Relaxed structures: CaO2

Biaxial strain was applied to CaO2 in the (001) plane. Positive strain is tensile. The atoms and the rest of the lattice relaxed, so that the only stress is the imposed one.

CaO2 (Cmcm), relaxed in HSE06 (VASP):
{"group": "Cmcm", "cell": {"a": 4.605, "b": 8.132, "c": 4.584}, "sites": [["Ca", "4c", 0, 0.1499, 0.25], ["O", "8g", 0.1611, 0.1298, 0.75]]}

CaO2 (Cmcm), relaxed in AM05 (Quantum ESPRESSO):
{"group": "Cmcm", "cell": {"a": 4.593, "b": 8.118, "c": 4.558}, "sites": [["Ca", "4c", 0, 0.1494, 0.75], ["O", "8g", 0.1629, 0.1291, 0.25]]}

CaO2 (Cmcm), -3% biaxial strain in the (001) plane, relaxed in HSE06 (VASP):
{"group": "Cmcm", "cell": {"a": 4.469, "b": 7.887, "c": 4.651}, "sites": [["Ca", "4c", 0, 0.1498, 0.75], ["O", "8g", 0.1649, 0.1294, 0.25]]}

CaO2 (Cmcm), -3% biaxial strain in the (001) plane, relaxed in PBEsol (VASP):
{"group": "Cmcm", "cell": {"a": 4.363, "b": 7.909, "c": 4.608}, "sites": [["Ca", "4c", 0, 0.1481, 0.75], ["O", "8g", 0.1706, 0.1281, 0.25]]}

CaO2 (Cmcm), -3% biaxial strain in the (001) plane, relaxed in r2SCAN (VASP):
{"group": "Cmcm", "cell": {"a": 4.329, "b": 8.02, "c": 4.63}, "sites": [["Ca", "4c", 0, 0.1463, 0.75], ["O", "8g", 0.1735, 0.1278, 0.25]]}

CaO2 (Cmcm), -3% biaxial strain in the (001) plane, relaxed in AM05 (Quantum ESPRESSO):
{"group": "Cmcm", "cell": {"a": 4.459, "b": 7.871, "c": 4.623}, "sites": [["Ca", "4c", 0, 0.1495, 0.25], ["O", "8g", 0.1668, 0.1287, 0.75]]}

CaO2 (Cmcm), -1.5% biaxial strain in the (001) plane, relaxed in HSE06 (VASP):
{"group": "Cmcm", "cell": {"a": 4.538, "b": 8.009, "c": 4.616}, "sites": [["Ca", "4c", 0, 0.1499, 0.75], ["O", "8g", 0.163, 0.1296, 0.25]]}

CaO2 (Cmcm), -1.5% biaxial strain in the (001) plane, relaxed in PBEsol (VASP):
{"group": "Cmcm", "cell": {"a": 4.43, "b": 8.032, "c": 4.577}, "sites": [["Ca", "4c", 0, 0.1482, 0.75], ["O", "8g", 0.1685, 0.1283, 0.25]]}

CaO2 (Cmcm), -1.5% biaxial strain in the (001) plane, relaxed in r2SCAN (VASP):
{"group": "Cmcm", "cell": {"a": 4.396, "b": 8.144, "c": 4.601}, "sites": [["Ca", "4c", 0, 0.1465, 0.75], ["O", "8g", 0.1714, 0.1281, 0.25]]}

CaO2 (Cmcm), -1.5% biaxial strain in the (001) plane, relaxed in AM05 (Quantum ESPRESSO):
{"group": "Cmcm", "cell": {"a": 4.528, "b": 7.993, "c": 4.59}, "sites": [["Ca", "4c", 0, 0.1495, 0.25], ["O", "8g", 0.1648, 0.1289, 0.75]]}

CaO2 (Cmcm), +1.5% biaxial strain in the (001) plane, relaxed in HSE06 (VASP):
{"group": "Cmcm", "cell": {"a": 4.676, "b": 8.253, "c": 4.554}, "sites": [["Ca", "4c", 0, 0.1499, 0.25], ["O", "8g", 0.1591, 0.13, 0.75]]}

CaO2 (Cmcm), +1.5% biaxial strain in the (001) plane, relaxed in PBEsol (VASP):
{"group": "Cmcm", "cell": {"a": 4.565, "b": 8.276, "c": 4.519}, "sites": [["Ca", "4c", 0, 0.1483, 0.25], ["O", "8g", 0.1645, 0.1287, 0.75]]}

CaO2 (Cmcm), +1.5% biaxial strain in the (001) plane, relaxed in r2SCAN (VASP):
{"group": "Cmcm", "cell": {"a": 4.53, "b": 8.392, "c": 4.546}, "sites": [["Ca", "4c", 0, 0.1468, 0.25], ["O", "8g", 0.1673, 0.1285, 0.75]]}

CaO2 (Cmcm), +1.5% biaxial strain in the (001) plane, relaxed in AM05 (Quantum ESPRESSO):
{"group": "Cmcm", "cell": {"a": 4.666, "b": 8.236, "c": 4.528}, "sites": [["Ca", "4c", 0, 0.1494, 0.25], ["O", "8g", 0.1608, 0.1292, 0.75]]}

CaO2 (Cmcm), +3% biaxial strain in the (001) plane, relaxed in HSE06 (VASP):
{"group": "Cmcm", "cell": {"a": 4.745, "b": 8.375, "c": 4.526}, "sites": [["Ca", "4c", 0, 0.1498, 0.25], ["O", "8g", 0.1571, 0.1301, 0.75]]}

CaO2 (Cmcm), +3% biaxial strain in the (001) plane, relaxed in PBEsol (VASP):
{"group": "Cmcm", "cell": {"a": 4.633, "b": 8.399, "c": 4.493}, "sites": [["Ca", "4c", 0, 0.1483, 0.75], ["O", "8g", 0.1624, 0.1289, 0.25]]}

CaO2 (Cmcm), +3% biaxial strain in the (001) plane, relaxed in r2SCAN (VASP):
{"group": "Cmcm", "cell": {"a": 4.597, "b": 8.516, "c": 4.521}, "sites": [["Ca", "4c", 0, 0.1469, 0.75], ["O", "8g", 0.1653, 0.1287, 0.25]]}

CaO2 (Cmcm), +3% biaxial strain in the (001) plane, relaxed in AM05 (Quantum ESPRESSO):
{"group": "Cmcm", "cell": {"a": 4.735, "b": 8.358, "c": 4.501}, "sites": [["Ca", "4c", 0, 0.1491, 0.25], ["O", "8g", 0.1588, 0.1292, 0.75]]}

CaO2 (Cmcm), +3% biaxial strain in the (001) plane, other dimensions held, relaxed in HSE06 (VASP):
{"group": "Cmcm", "cell": {"a": 4.745, "b": 8.375, "c": 4.584}, "sites": [["Ca", "4c", 0, 0.1492, 0.25], ["O", "8g", 0.1571, 0.1304, 0.75]]}

CaO2 (Cmcm), +3% biaxial strain in the (001) plane, other dimensions held, relaxed in PBEsol (VASP):
{"group": "Cmcm", "cell": {"a": 4.633, "b": 8.399, "c": 4.547}, "sites": [["Ca", "4c", 0, 0.1477, 0.75], ["O", "8g", 0.1624, 0.1292, 0.25]]}

CaO2 (Cmcm), +3% biaxial strain in the (001) plane, other dimensions held, relaxed in r2SCAN (VASP):
{"group": "Cmcm", "cell": {"a": 4.597, "b": 8.516, "c": 4.572}, "sites": [["Ca", "4c", 0, 0.1464, 0.75], ["O", "8g", 0.1652, 0.129, 0.25]]}

CaO2 (Cmcm), +3% biaxial strain in the (001) plane, other dimensions held, relaxed in AM05 (Quantum ESPRESSO):
{"group": "Cmcm", "cell": {"a": 4.735, "b": 8.358, "c": 4.558}, "sites": [["Ca", "4c", 0, 0.1484, 0.25], ["O", "8g", 0.1588, 0.1295, 0.75]]}
